Relaxed structures from a DFT study of a 5-layer stack of WS2 in AbA CaC BcB CaC AcA stacking; sites lettered from the bottom, anions in capitals

They can include metastable forms, forms that only their symmetry keeps from distorting, and reference structures, such as a clean host or a free molecule. Many lattices were held, and may come from another functional.

A free-standing sheet (10 S and 5 W atoms), relaxed in r2SCAN+rVV10:
15
Lattice="2.7482 -1.5867 0 2.7482 1.5867 0 0 0 43" pbc="T T F"
S 0 0 7.427
W 1.832 0 8.992
S 0 0 10.557
S 3.664 0 13.685
W 0 0 15.25
S 3.664 0 16.814
S 1.832 0 19.933
W 3.664 0 21.498
S 1.832 0 23.063
S 3.664 0 26.182
W 0 0 27.747
S 3.664 0 29.312
S 0 0 32.448
W 3.664 0 34.013
S 0 0 35.578

A free-standing sheet (10 S and 5 W atoms), relaxed in rev-vdW-DF2:
15
Lattice="2.7455 -1.5851 0 2.7455 1.5851 0 0 0 43" pbc="T T F"
S 0 0 7.502
W 1.83 0 9.08
S 0 0 10.659
S 3.661 0 13.71
W 0 0 15.29
S 3.661 0 16.869
S 1.83 0 19.919
W 3.661 0 21.499
S 1.83 0 23.078
S 3.661 0 26.129
W 0 0 27.707
S 3.661 0 29.288
S 0 0 32.344
W 3.661 0 33.924
S 0 0 35.502

A free-standing sheet (10 S and 5 W atoms), relaxed in optB86b-vdW:
15
Lattice="2.7439 -1.5842 0 2.7439 1.5842 0 0 0 43" pbc="T T F"
S 0 0 7.467
W 1.829 0 9.046
S 0 0 10.626
S 3.659 0 13.692
W 0 0 15.273
S 3.659 0 16.852
S 1.829 0 19.918
W 3.659 0 21.498
S 1.829 0 23.078
S 3.659 0 26.144
W 0 0 27.724
S 3.659 0 29.304
S 0 0 32.379
W 3.659 0 33.96
S 0 0 35.539

A free-standing sheet (10 S and 5 W atoms), relaxed in LDA:
15
Lattice="2.7114 -1.5654 0 2.7114 1.5654 0 0 0 43" pbc="T T F"
S 0 0 7.79
W 1.808 0 9.354
S 0 0 10.92
S 3.615 0 13.857
W 0 0 15.424
S 3.615 0 16.989
S 1.808 0 19.931
W 3.615 0 21.497
S 1.808 0 23.064
S 3.615 0 26.006
W 0 0 27.571
S 3.615 0 29.139
S 0 0 32.087
W 3.615 0 33.654
S 0 0 35.218
